Relaxed structures from a DFT study of interstitial H in amorphous In-Ga oxide (In:Ga = 1:5)

They can include metastable forms and reference structures, such as a clean host or a free molecule. Learned potentials proposed many of the starting structures, and made any amorphous part.

A periodic cell (Ga60HIn12O108, charge +1), relaxed in r2SCAN:
181
Lattice="13.0556 0 0 0 13.0556 0 0 0 13.0556" pbc="T T T"
Ga 9.744 10.007 0.028
In 7.841 7.771 0.122
O 9.353 11.747 0.249
O 11.576 5.105 0.346
O 11.352 9.121 0.38
Ga 11.355 7.066 0.484
Ga 0.317 4.678 0.638
O 9.548 6.594 0.577
In 1.999 7.636 0.741
O 0.161 2.789 0.762
Ga 4.495 9.238 0.776
O 4.562 0.616 0.98
O 5.779 3.302 0.957
O 2.086 5.475 0.985
O 7.133 5.845 1.004
Ga 4.13 2.388 1.085
Ga 5.507 5.106 1.177
O 9.151 3.707 1.329
O 8.531 9.317 1.348
O 3.815 10.893 1.31
O 6.558 12.073 1.386
O 12.562 11.185 1.621
O 10.204 0.672 1.706
Ga 1.759 10.972 1.729
Ga 8.692 5.434 1.792
O 3.769 8.084 1.996
O 1.175 9.183 2.041
Ga 12.299 9.337 2.058
Ga 4.856 12.227 2.106
In 8.504 12.113 2.201
O 0.062 0.625 2.299
O 3.036 3.085 2.337
O 11.764 7.441 2.283
Ga 11.595 12.613 2.545
Ga 0.101 2.481 2.632
O 0.413 4.435 2.679
Ga 2.691 4.926 2.679
O 4.539 5.53 2.667
In 9.362 2.27 2.838
O 6.599 7.806 2.844
Ga 7.871 9.051 3.078
O 10.275 11.391 3.146
Ga 4.913 7.286 3.235
O 2.064 11.876 3.275
O 11.396 2.709 3.484
O 9.329 5.862 3.454
O 8.141 0.736 3.564
Ga 10.574 7.235 3.64
O 7.632 10.787 3.62
O 1.51 6.762 3.692
O 7.63 3.696 3.753
O 9.507 8.691 3.948
O 4.785 11.891 3.902
Ga 0.908 0.145 4.001
O 12.261 9.466 3.969
O 1.314 1.98 4.099
Ga 0.213 5.592 4.127
O 4.792 2.048 4.264
Ga 3.064 2.62 4.353
In 1.137 8.646 4.44
O 2.76 4.495 4.521
Ga 10.582 10.142 4.473
O 12.174 12.796 4.469
Ga 6.226 11.038 4.746
Ga 6.143 3.107 4.761
Ga 8.571 4.865 4.826
O 11.731 6.456 4.852
Ga 3.206 11.546 4.899
O 4.165 7.179 4.965
O 2.834 9.695 5.075
Ga 11.612 3.337 5.173
O 5.937 9.341 5.176
Ga 7.96 0.523 5.348
O 9.837 3.734 5.549
O 0.056 4.304 5.509
O 5.495 4.653 5.595
O 1.936 12.733 5.591
Ga 3.752 5.498 5.74
Ga 4.349 8.85 5.796
O 6.9 12.24 5.984
Ga 11.241 12.742 6.032
O 9.631 0.65 6.146
O 7.396 2.204 6.052
O 10.586 11.007 6.107
O 8.022 5.801 6.26
O 0.378 8.188 6.434
O 2.715 2.632 6.45
Ga 11.792 7.381 6.51
O 10.273 8.445 6.492
O 4.244 11.534 6.567
O 11.52 2.298 6.699
Ga 1.344 3.83 6.748
Ga 9.612 2.406 6.846
O 2.188 5.422 6.993
Ga 6.363 5.485 7.088
O 5.13 1.299 7.344
Ga 1.335 12.371 7.256
O 12.644 12.962 7.28
Ga 5.679 12.597 7.369
O 4.534 6.082 7.46
H 4.288 7.017 7.557
In 8.972 7.144 7.687
O 4.519 8.94 7.664
Ga 10.352 10.031 7.706
O 11.084 6.273 7.775
O 1.874 10.742 7.844
Ga 3.429 1.726 7.876
Ga 6.868 2.155 7.881
Ga 12.605 1.653 8.017
O 6.17 3.897 8.161
O 6.876 6.959 8.209
Ga 3.727 10.599 8.25
In 0.83 9.014 8.335
O 7.275 0.39 8.419
O 0.629 3.125 8.353
O 1.991 0.612 8.457
O 8.798 2.641 8.454
O 11.861 9.454 8.63
O 9.048 9.088 8.682
O 10.144 11.79 8.714
Ga 2.294 5.962 8.762
O 2.399 7.776 8.853
Ga 5.679 8.128 8.907
O 5.094 11.749 8.91
O 11.531 1.229 9.388
O 9.119 5.796 9.407
Ga 8.618 12.671 9.382
O 4.019 2.387 9.537
O 0.586 5.7 9.523
Ga 10.987 5.835 9.542
Ga 4.959 4.017 9.56
O 3.395 4.923 9.859
O 6.456 9.36 9.986
Ga 0.25 3.874 10.146
O 11.439 4.128 10.087
O 3.375 10.141 10.094
Ga 11.334 12.476 10.058
In 10.051 2.516 10.187
O 4.588 7.458 10.244
Ga 8.286 9.589 10.239
Ga 1.321 0.484 10.255
O 0.128 12.167 10.329
Ga 11.754 9.034 10.445
Ga 5.976 11.119 10.363
O 7.813 11.405 10.422
Ga 7.854 5.287 10.597
Ga 2.942 8.383 10.632
O 0.552 8.733 10.558
O 9.586 0.444 10.766
O 6.324 4.183 10.811
O 11.503 7.158 10.774
O 0.582 2.067 10.944
O 2.897 0.155 11.128
Ga 0.414 6.821 11.15
Ga 4.031 1.58 11.219
O 11.167 10.647 11.184
O 7.223 6.797 11.362
O 5.802 1.312 11.59
O 8.821 3.953 11.591
O 2.264 6.904 11.6
O 0.784 4.634 11.811
Ga 5.457 7.077 11.776
O 9.004 8.959 11.757
In 3.26 11.257 11.915
In 2.894 4.872 11.971
O 5.338 11.648 11.967
O 10.767 2.372 12.281
O 11.744 0.112 12.429
O 3.468 2.865 12.428
In 7.052 2.864 12.386
Ga 12.561 1.768 12.466
O 3.133 9.107 12.518
In 12.653 11.303 12.508
O 4.631 5.773 12.746
Ga 9.801 0.455 12.794
Ga 6.261 0.03 12.906
Ga 10.234 4.008 12.903
O 5.868 8.514 12.907
O 7.958 1.077 13.046
O 0.092 7.102 13.008
O 1.552 11.494 13.03

A periodic cell (Ga60HIn12O108, charge +1), relaxed in HSE06:
181
Lattice="13.0556 0 0 0 13.0556 0 0 0 13.0556" pbc="T T T"
Ga 9.773 9.993 0.025
O 1.586 11.501 0.017
In 7.865 7.758 0.103
O 11.581 5.091 0.349
O 9.361 11.729 0.271
O 11.335 9.037 0.369
Ga 11.356 7.046 0.504
Ga 0.324 4.685 0.635
O 9.548 6.548 0.558
In 1.995 7.628 0.729
Ga 4.512 9.214 0.748
O 0.165 2.793 0.764
O 5.795 3.302 0.919
O 4.582 0.605 0.99
O 2.097 5.465 0.986
Ga 4.153 2.377 1.063
O 7.128 5.888 1.065
Ga 5.523 5.103 1.154
O 8.557 9.275 1.344
O 9.159 3.714 1.354
O 3.875 10.857 1.356
O 6.575 12.079 1.37
O 12.386 11.173 1.57
O 10.183 0.676 1.696
Ga 1.933 10.907 1.723
Ga 8.691 5.435 1.809
O 3.755 8.059 1.948
O 1.17 9.204 1.98
Ga 12.305 9.335 2.029
Ga 4.897 12.226 2.121
In 8.5 12.124 2.209
O 0.032 0.617 2.295
O 3.073 3.058 2.328
O 11.763 7.437 2.299
Ga 11.565 12.607 2.548
Ga 0.097 2.475 2.629
Ga 2.717 4.875 2.649
O 4.543 5.519 2.637
O 0.428 4.438 2.681
In 9.375 2.27 2.836
O 6.544 7.878 2.867
Ga 7.877 9.055 3.066
Ga 4.887 7.275 3.207
O 10.225 11.461 3.241
O 2.068 11.853 3.263
O 11.395 2.712 3.49
O 9.315 5.888 3.467
O 8.146 0.757 3.564
O 7.596 10.786 3.587
O 1.481 6.812 3.744
Ga 10.577 7.247 3.655
O 7.627 3.712 3.772
O 12.265 9.486 3.949
O 4.791 11.886 3.91
Ga 0.907 0.126 3.968
O 9.514 8.709 3.954
O 1.333 1.957 4.061
Ga 0.221 5.599 4.123
O 4.795 2.058 4.294
Ga 3.066 2.614 4.357
O 2.769 4.497 4.498
In 1.098 8.664 4.501
Ga 10.59 10.155 4.483
O 12.185 12.788 4.468
Ga 6.147 3.119 4.769
Ga 8.57 4.879 4.836
Ga 6.233 11.035 4.756
O 11.73 6.458 4.862
O 4.17 7.182 4.945
Ga 3.205 11.542 4.899
O 2.832 9.69 5.067
Ga 11.603 3.35 5.175
Ga 7.968 0.53 5.345
O 5.958 9.367 5.264
O 9.831 3.74 5.549
O 0.061 4.296 5.497
O 5.489 4.661 5.6
O 1.921 12.714 5.571
Ga 3.75 5.505 5.724
Ga 4.351 8.845 5.784
O 6.896 12.257 5.977
Ga 11.246 12.734 6.021
O 9.639 0.649 6.141
O 7.404 2.203 6.059
O 10.623 10.993 6.134
O 8.019 5.803 6.275
O 2.701 2.623 6.442
Ga 11.777 7.369 6.524
O 0.346 8.206 6.469
O 10.267 8.437 6.516
O 4.228 11.551 6.571
O 11.504 2.32 6.702
Ga 1.338 3.826 6.747
Ga 9.603 2.408 6.842
O 2.202 5.402 6.993
Ga 6.355 5.492 7.089
Ga 1.328 12.379 7.242
O 12.644 12.984 7.269
O 5.133 1.294 7.369
O 4.528 6.102 7.442
Ga 5.679 12.595 7.368
H 4.29 7.036 7.541
In 8.96 7.15 7.696
O 4.488 8.932 7.659
Ga 10.366 10.02 7.732
O 11.071 6.269 7.786
O 1.855 10.745 7.831
Ga 3.427 1.725 7.866
Ga 6.875 2.151 7.883
Ga 12.578 1.662 8.011
O 6.168 3.894 8.153
O 6.863 6.971 8.202
Ga 3.713 10.6 8.231
O 0.621 3.117 8.344
O 7.284 0.389 8.423
O 1.999 0.605 8.449
In 0.823 9.024 8.357
O 8.807 2.633 8.46
O 9.035 9.094 8.678
O 11.862 9.447 8.677
Ga 2.309 5.959 8.757
O 10.151 11.777 8.758
O 2.38 7.771 8.859
Ga 5.668 8.143 8.895
O 5.098 11.726 8.897
O 11.528 1.23 9.393
O 9.113 5.81 9.418
Ga 8.622 12.67 9.39
O 3.997 2.399 9.529
O 0.614 5.688 9.531
Ga 10.977 5.843 9.55
Ga 4.963 4.011 9.553
O 3.422 4.943 9.863
O 6.455 9.366 9.975
Ga 0.247 3.879 10.139
O 11.439 4.134 10.076
O 3.337 10.146 10.071
Ga 11.335 12.488 10.09
Ga 1.312 0.505 10.237
In 10.061 2.519 10.19
O 4.588 7.487 10.246
Ga 8.28 9.597 10.233
O 0.13 12.188 10.349
Ga 5.973 11.118 10.357
O 7.803 11.409 10.421
Ga 11.785 9.037 10.495
Ga 7.859 5.272 10.601
Ga 2.928 8.385 10.627
O 0.577 8.718 10.574
O 9.588 0.448 10.77
O 6.339 4.156 10.789
O 11.529 7.153 10.771
O 0.572 2.079 10.936
O 2.877 0.167 11.122
Ga 4.015 1.585 11.203
Ga 0.426 6.802 11.157
O 11.216 10.644 11.246
O 7.221 6.768 11.376
O 5.777 1.3 11.581
O 8.812 3.946 11.6
O 2.276 6.91 11.621
O 8.998 8.973 11.749
O 0.801 4.628 11.809
Ga 5.46 7.075 11.763
In 3.232 11.261 11.863
In 2.9 4.874 11.966
O 5.308 11.642 11.952
O 10.763 2.398 12.274
In 7.045 2.836 12.349
O 11.733 0.145 12.401
O 3.474 2.866 12.42
Ga 12.547 1.801 12.457
O 3.14 9.136 12.506
In 12.685 11.377 12.542
O 4.651 5.752 12.719
Ga 9.786 0.435 12.793
Ga 6.244 0.02 12.893
Ga 10.219 4.019 12.916
O 5.886 8.495 12.898
O 7.943 1.062 13.005
O 0.104 7.053 13.023

A periodic cell (Ga60HIn12O108, charge +1), relaxed in r2SCAN:
181
Lattice="13.0556 0 0 0 13.0556 0 0 0 13.0556" pbc="T T T"
O 0.126 7.018 0.011
O 1.578 11.52 0.035
In 7.841 7.757 0.183
O 9.374 11.724 0.235
O 11.572 5.077 0.326
O 11.367 9.034 0.355
Ga 11.367 7.031 0.502
O 9.556 6.585 0.614
Ga 0.328 4.686 0.656
O 0.176 2.782 0.75
In 2.026 7.601 0.782
Ga 4.527 9.221 0.753
O 5.791 3.288 0.943
O 4.575 0.605 0.974
O 2.131 5.441 1.02
O 7.163 5.804 0.99
Ga 4.143 2.379 1.091
Ga 5.531 5.093 1.173
O 9.158 3.678 1.33
O 8.585 9.328 1.348
O 3.864 10.872 1.337
O 6.571 12.059 1.37
O 12.434 11.157 1.597
O 10.198 0.652 1.698
Ga 1.902 10.913 1.74
Ga 8.711 5.403 1.805
O 3.816 8.077 1.992
O 1.185 9.184 2.031
Ga 12.304 9.316 2.042
Ga 4.888 12.237 2.119
In 8.514 12.08 2.187
O 0.049 0.605 2.292
O 11.777 7.422 2.303
O 3.075 3.091 2.353
Ga 0.092 2.465 2.621
Ga 11.581 12.595 2.562
O 0.362 4.418 2.667
Ga 2.771 4.935 2.716
O 4.6 5.534 2.677
In 9.355 2.243 2.845
O 6.648 7.795 2.762
Ga 7.908 9.043 3.068
Ga 4.969 7.296 3.246
O 10.244 11.427 3.234
O 2.082 11.866 3.269
O 11.389 2.67 3.493
O 9.332 5.841 3.47
O 8.127 0.701 3.554
O 7.621 10.766 3.607
O 1.512 6.749 3.666
Ga 10.581 7.214 3.651
O 7.655 3.652 3.768
O 4.789 11.905 3.909
Ga 0.919 0.135 3.984
O 9.522 8.677 3.97
O 12.269 9.459 3.959
O 1.331 1.969 4.073
Ga 0.221 5.571 4.11
O 4.803 2.005 4.265
Ga 3.083 2.615 4.359
In 1.117 8.62 4.447
O 2.81 4.496 4.549
Ga 10.601 10.128 4.49
O 12.2 12.768 4.474
Ga 6.208 10.996 4.725
Ga 6.162 3.05 4.77
Ga 8.582 4.835 4.841
O 11.743 6.431 4.856
Ga 3.204 11.531 4.896
O 4.176 7.138 4.951
O 5.853 9.289 5.049
O 2.806 9.68 5.057
Ga 11.625 3.315 5.174
Ga 7.977 0.45 5.335
O 0.074 4.283 5.501
O 9.852 3.712 5.567
O 5.524 4.59 5.607
O 1.932 12.717 5.585
Ga 3.813 5.497 5.825
Ga 4.299 8.8 5.78
O 6.911 12.167 5.982
Ga 11.268 12.704 6.035
O 9.645 0.588 6.137
O 7.423 2.13 6.055
O 10.644 10.958 6.144
O 8.022 5.776 6.267
O 2.726 2.597 6.442
O 0.376 8.15 6.442
Ga 11.795 7.329 6.524
O 10.279 8.395 6.527
O 4.229 11.523 6.56
O 11.531 2.247 6.681
Ga 1.368 3.812 6.736
Ga 9.619 2.35 6.826
O 2.23 5.391 7.001
Ga 6.383 5.382 7.122
Ga 1.341 12.342 7.25
Ga 5.673 12.557 7.34
O 12.652 12.93 7.3
O 5.146 1.257 7.351
O 4.613 6.06 7.535
O 4.551 8.992 7.609
In 8.956 7.095 7.711
Ga 10.382 9.978 7.736
O 11.106 6.216 7.785
O 1.867 10.709 7.841
Ga 3.442 1.693 7.867
Ga 6.904 2.072 7.891
Ga 12.611 1.631 8.014
O 6.224 3.79 8.184
O 0.643 3.099 8.336
O 6.885 6.828 8.327
In 0.843 8.967 8.334
Ga 3.718 10.574 8.253
O 7.293 0.309 8.427
O 8.826 2.574 8.446
O 2.009 0.577 8.455
Ga 5.181 7.533 8.572
O 8.998 9.077 8.647
O 11.874 9.384 8.684
H 6.545 9.518 8.75
Ga 2.367 5.954 8.75
O 10.168 11.726 8.768
O 2.452 7.775 8.858
O 5.099 11.721 8.894
O 11.551 1.207 9.398
O 9.163 5.788 9.437
Ga 8.63 12.603 9.404
O 4.003 2.378 9.529
Ga 4.979 3.989 9.538
O 0.653 5.677 9.517
Ga 11.025 5.815 9.556
O 6.424 9.324 9.694
O 3.447 4.933 9.885
Ga 0.288 3.86 10.13
O 11.475 4.102 10.088
O 3.367 10.153 10.107
Ga 11.353 12.469 10.091
Ga 1.33 0.473 10.245
In 10.064 2.499 10.178
Ga 8.288 9.508 10.242
O 4.563 7.512 10.29
Ga 5.949 11.106 10.358
O 7.79 11.317 10.424
O 0.15 12.143 10.35
Ga 11.833 9.001 10.51
Ga 7.853 5.299 10.583
O 0.631 8.69 10.584
Ga 2.889 8.405 10.675
O 9.586 0.409 10.767
O 6.319 4.202 10.816
O 11.567 7.12 10.803
O 0.605 2.063 10.935
O 2.9 0.155 11.133
Ga 4.031 1.581 11.214
Ga 0.454 6.73 11.194
O 11.206 10.6 11.243
O 7.263 6.808 11.386
O 5.804 1.297 11.572
O 8.822 3.941 11.575
O 2.291 6.893 11.652
Ga 5.495 7.069 11.749
O 0.803 4.642 11.813
O 8.987 8.924 11.764
In 3.246 11.266 11.915
In 2.929 4.867 11.991
O 5.338 11.616 11.967
O 10.763 2.354 12.272
O 11.75 0.116 12.385
O 3.479 2.857 12.434
In 7.059 2.859 12.367
Ga 12.567 1.776 12.451
O 3.119 9.128 12.544
In 12.685 11.333 12.544
Ga 9.806 0.441 12.793
O 4.661 5.794 12.757
O 5.899 8.559 12.834
Ga 6.269 0.026 12.899
Ga 10.225 3.988 12.895
O 7.959 1.064 13.026
Ga 9.797 9.987 13.048

A periodic cell (Ga60HIn12O108, charge +1), relaxed in HSE06:
181
Lattice="13.0556 0 0 0 13.0556 0 0 0 13.0556" pbc="T T T"
O 0.125 7.007 0.005
Ga 9.797 9.971 0.022
O 1.59 11.507 0.04
In 7.853 7.743 0.164
O 11.582 5.069 0.331
O 9.375 11.708 0.259
O 11.355 9.003 0.358
Ga 11.368 7.019 0.513
O 9.559 6.55 0.586
Ga 0.334 4.683 0.653
Ga 4.528 9.202 0.736
O 0.178 2.783 0.758
In 2.015 7.601 0.764
O 5.808 3.288 0.907
O 4.592 0.597 0.981
O 2.128 5.441 1.018
Ga 4.165 2.37 1.07
Ga 5.545 5.09 1.146
O 7.158 5.849 1.056
O 9.175 3.688 1.353
O 8.589 9.278 1.358
O 3.894 10.849 1.351
O 6.583 12.07 1.365
O 12.358 11.15 1.572
O 10.181 0.654 1.697
Ga 1.961 10.886 1.73
Ga 8.72 5.409 1.813
O 3.794 8.053 1.953
O 1.179 9.193 1.986
Ga 12.312 9.312 2.027
Ga 4.907 12.224 2.12
In 8.511 12.096 2.199
O 0.031 0.603 2.295
O 3.104 3.064 2.342
O 11.767 7.421 2.308
Ga 0.095 2.463 2.626
O 4.595 5.516 2.642
Ga 11.567 12.592 2.558
O 0.386 4.42 2.675
Ga 2.782 4.888 2.685
In 9.371 2.246 2.847
O 6.587 7.856 2.8
Ga 7.9 9.043 3.076
Ga 4.934 7.271 3.217
O 10.225 11.454 3.263
O 2.081 11.85 3.257
O 11.393 2.679 3.499
O 9.322 5.861 3.479
O 8.147 0.719 3.562
O 7.604 10.771 3.588
O 1.486 6.79 3.717
Ga 10.582 7.223 3.663
O 7.662 3.656 3.785
O 12.272 9.468 3.947
O 4.791 11.886 3.906
Ga 0.917 0.12 3.966
O 1.348 1.95 4.05
O 9.524 8.688 3.976
Ga 0.23 5.577 4.115
O 4.807 2.018 4.292
Ga 3.086 2.611 4.363
O 2.817 4.498 4.527
In 1.094 8.634 4.495
Ga 10.605 10.138 4.485
O 12.201 12.763 4.471
Ga 6.22 11.005 4.734
Ga 6.168 3.065 4.774
Ga 8.586 4.844 4.848
O 11.741 6.432 4.863
O 4.186 7.144 4.938
Ga 3.202 11.525 4.892
O 2.814 9.673 5.05
Ga 11.62 3.325 5.178
O 5.9 9.322 5.157
Ga 7.985 0.469 5.34
O 0.078 4.277 5.496
O 9.851 3.715 5.57
O 5.522 4.604 5.602
O 1.918 12.696 5.569
Ga 3.811 5.504 5.808
Ga 4.316 8.803 5.771
O 6.903 12.2 5.975
Ga 11.268 12.696 6.026
O 9.653 0.594 6.141
O 7.428 2.139 6.066
O 10.657 10.948 6.149
O 8.026 5.772 6.28
O 2.715 2.592 6.44
Ga 11.779 7.321 6.534
O 0.349 8.163 6.466
O 10.266 8.386 6.547
O 4.212 11.544 6.567
O 11.524 2.268 6.686
Ga 1.363 3.809 6.741
Ga 9.619 2.357 6.832
O 2.24 5.376 7.001
Ga 6.378 5.391 7.115
Ga 1.34 12.348 7.241
Ga 5.667 12.56 7.338
O 12.655 12.946 7.283
O 5.146 1.257 7.377
O 4.606 6.06 7.522
O 4.517 8.986 7.608
In 8.939 7.104 7.72
Ga 10.389 9.969 7.743
O 11.094 6.214 7.793
O 1.855 10.711 7.83
Ga 3.439 1.696 7.864
Ga 6.908 2.074 7.894
Ga 12.597 1.635 8.007
O 6.22 3.794 8.175
Ga 3.71 10.576 8.243
O 0.638 3.092 8.334
O 6.867 6.857 8.297
In 0.844 8.975 8.342
O 7.3 0.318 8.435
O 2.011 0.574 8.45
O 8.84 2.569 8.46
Ga 5.156 7.529 8.555
Ga 2.373 5.946 8.747
O 9.005 9.08 8.66
O 11.881 9.389 8.696
H 6.538 9.489 8.776
O 10.168 11.723 8.779
O 2.437 7.764 8.858
O 5.11 11.7 8.882
O 11.552 1.204 9.395
O 9.151 5.8 9.443
Ga 8.638 12.612 9.406
O 3.989 2.388 9.526
Ga 4.985 3.984 9.534
O 0.672 5.663 9.526
Ga 11.011 5.819 9.559
O 6.438 9.337 9.727
O 3.469 4.945 9.887
Ga 0.281 3.861 10.13
O 11.471 4.108 10.08
O 3.331 10.159 10.09
Ga 11.353 12.465 10.091
Ga 1.323 0.488 10.237
In 10.083 2.494 10.184
Ga 8.3 9.533 10.245
O 4.564 7.531 10.28
Ga 5.959 11.116 10.354
O 7.793 11.336 10.425
O 0.144 12.166 10.363
Ga 11.851 9.004 10.521
Ga 7.864 5.28 10.597
O 0.641 8.679 10.577
Ga 2.88 8.405 10.666
O 9.607 0.403 10.769
O 6.341 4.169 10.796
O 11.582 7.121 10.786
O 0.593 2.068 10.935
O 2.886 0.161 11.131
Ga 4.019 1.584 11.205
Ga 0.458 6.727 11.189
O 11.243 10.6 11.26
O 7.257 6.773 11.403
O 5.784 1.285 11.569
O 8.821 3.931 11.589
O 2.294 6.896 11.659
Ga 5.493 7.071 11.735
O 0.816 4.634 11.813
O 8.978 8.944 11.771
In 3.232 11.263 11.883
In 2.93 4.871 11.984
O 5.322 11.614 11.954
O 10.768 2.371 12.265
In 7.056 2.829 12.334
O 11.747 0.134 12.404
O 3.484 2.86 12.428
Ga 12.561 1.791 12.455
O 3.126 9.141 12.526
In 12.694 11.371 12.559
O 4.678 5.77 12.725
Ga 9.8 0.418 12.793
O 5.903 8.534 12.838
Ga 6.257 0.017 12.892
Ga 10.224 3.992 12.907
O 7.952 1.049 12.986

A periodic cell (Ga60HIn12O108, charge +1), relaxed in r2SCAN:
181
Lattice="13.0556 0 0 0 13.0556 0 0 0 13.0556" pbc="T T T"
O 7.959 1.025 0.031
In 7.854 7.74 0.033
Ga 9.696 10.011 0.026
O 11.629 5.097 0.255
Ga 11.363 7.067 0.272
O 11.388 9.246 0.288
O 9.296 11.735 0.279
O 9.571 6.556 0.406
Ga 0.349 4.635 0.64
Ga 4.511 9.258 0.732
O 0.079 2.768 0.816
In 2.021 7.625 0.773
O 4.575 0.607 0.985
O 5.823 3.301 0.975
O 2.104 5.476 1.01
O 7.16 5.901 1.029
Ga 4.167 2.383 1.103
Ga 5.553 5.107 1.147
O 9.205 3.698 1.31
O 8.535 9.216 1.348
O 3.795 10.897 1.27
O 6.541 12.012 1.385
O 10.204 0.643 1.747
Ga 8.774 5.447 1.681
Ga 1.656 11.001 1.743
O 12.608 11.175 1.683
O 3.867 8.094 1.988
O 1.183 9.17 2.049
Ga 12.297 9.308 2.022
O 11.697 7.472 2.124
Ga 4.836 12.204 2.098
In 8.476 12.106 2.229
O 0.026 0.65 2.348
O 3.064 3.071 2.354
O 4.59 5.521 2.646
Ga 11.592 12.584 2.568
Ga 0.044 2.502 2.697
O 0.391 4.426 2.701
Ga 2.764 4.906 2.667
In 9.367 2.25 2.818
Ga 7.903 8.989 3.083
O 10.261 11.348 3.127
Ga 4.962 7.27 3.237
O 6.735 7.62 3.18
O 9.425 5.836 3.348
O 2.071 11.911 3.264
O 8.118 0.733 3.565
O 11.343 2.763 3.609
Ga 10.647 7.241 3.575
O 7.609 10.722 3.606
O 1.513 6.793 3.674
O 7.634 3.66 3.758
O 12.226 9.382 3.947
O 4.786 11.856 3.892
Ga 0.899 0.161 4.019
O 9.527 8.644 3.964
O 1.299 1.999 4.133
Ga 0.287 5.575 4.156
O 4.768 2.085 4.337
Ga 3.034 2.651 4.415
In 1.131 8.66 4.44
O 2.784 4.538 4.518
Ga 10.579 10.119 4.465
O 12.173 12.738 4.478
Ga 8.628 4.866 4.688
Ga 6.144 3.117 4.801
O 11.759 6.45 4.82
Ga 6.221 11.005 4.753
O 4.148 7.198 4.933
Ga 3.199 11.561 4.898
O 2.816 9.714 5.074
Ga 11.583 3.475 5.274
O 5.923 9.34 5.287
Ga 7.959 0.528 5.353
H 7.537 6.827 5.399
O 0.096 4.356 5.594
O 5.512 4.695 5.635
O 1.914 12.737 5.596
O 9.807 3.932 5.72
Ga 3.765 5.564 5.752
Ga 4.299 8.834 5.825
O 7.927 6.092 5.914
O 6.887 12.246 5.965
Ga 11.224 12.742 6.031
O 9.65 0.71 6.105
O 7.41 2.22 6.063
O 10.56 11.009 6.085
O 0.37 8.204 6.433
O 2.686 2.682 6.516
Ga 11.79 7.378 6.493
O 10.26 8.437 6.51
O 4.204 11.601 6.566
O 11.482 2.419 6.783
Ga 9.586 2.442 6.874
Ga 1.358 3.919 6.897
O 2.297 5.472 7.029
Ga 6.25 5.484 7.177
O 5.128 1.324 7.338
Ga 1.306 12.402 7.265
O 12.626 13.032 7.256
Ga 5.66 12.609 7.358
O 4.603 6.324 7.52
O 4.409 9.028 7.665
Ga 10.328 10.048 7.692
O 11.106 6.294 7.804
In 9.084 7.155 7.839
Ga 3.423 1.723 7.899
Ga 6.873 2.127 7.893
O 1.828 10.774 7.884
Ga 12.578 1.7 8.058
O 6.19 3.88 8.182
O 6.986 6.912 8.159
In 0.791 9.022 8.346
Ga 3.682 10.664 8.253
O 7.268 0.359 8.39
O 0.596 3.181 8.447
O 1.965 0.632 8.478
O 8.755 2.625 8.479
Ga 3.052 6.178 8.587
O 11.831 9.471 8.618
Ga 5.571 8.005 8.699
O 9.076 9.091 8.725
O 10.088 11.791 8.66
O 5.03 11.819 8.918
O 2.288 7.763 8.971
O 11.49 1.181 9.382
O 9.236 5.747 9.45
Ga 8.562 12.616 9.4
O 4.047 2.326 9.573
Ga 5.024 3.911 9.632
Ga 11.201 5.834 9.618
O 0.137 5.774 9.705
O 3.48 4.884 9.831
O 6.377 9.274 9.823
Ga 11.299 12.421 10.022
O 3.428 10.16 10.131
In 10.02 2.445 10.209
Ga 0.192 3.89 10.249
O 11.364 4.045 10.237
O 4.559 7.399 10.167
Ga 8.175 9.556 10.209
Ga 1.284 0.456 10.281
Ga 5.849 11.005 10.319
O 0.096 12.136 10.316
Ga 11.643 9.066 10.435
O 7.695 11.356 10.39
Ga 7.939 5.236 10.604
O 0.47 8.823 10.575
Ga 2.964 8.406 10.662
O 9.552 0.379 10.776
O 6.394 4.123 10.835
O 11.332 7.281 10.944
O 0.522 2.002 10.987
Ga 0.433 6.958 11.123
O 11.072 10.707 11.117
O 2.866 0.141 11.159
Ga 4.039 1.528 11.259
O 7.229 6.758 11.291
O 5.82 1.254 11.596
O 8.833 3.893 11.622
O 2.276 6.898 11.59
Ga 5.469 7.061 11.696
O 8.927 9.006 11.743
O 0.912 4.486 11.865
In 2.934 4.875 11.95
In 3.233 11.267 11.967
O 5.326 11.578 11.964
O 10.737 2.264 12.328
In 7.078 2.801 12.409
O 3.54 2.865 12.436
O 11.742 0.034 12.526
Ga 12.551 1.689 12.526
O 3.123 9.087 12.522
In 12.599 11.203 12.489
O 4.674 5.764 12.711
Ga 9.811 0.424 12.818
Ga 10.301 3.96 12.857
O 5.869 8.492 12.852
Ga 6.281 13.008 12.888
O 0.131 7.139 12.976
O 1.492 11.458 13.02
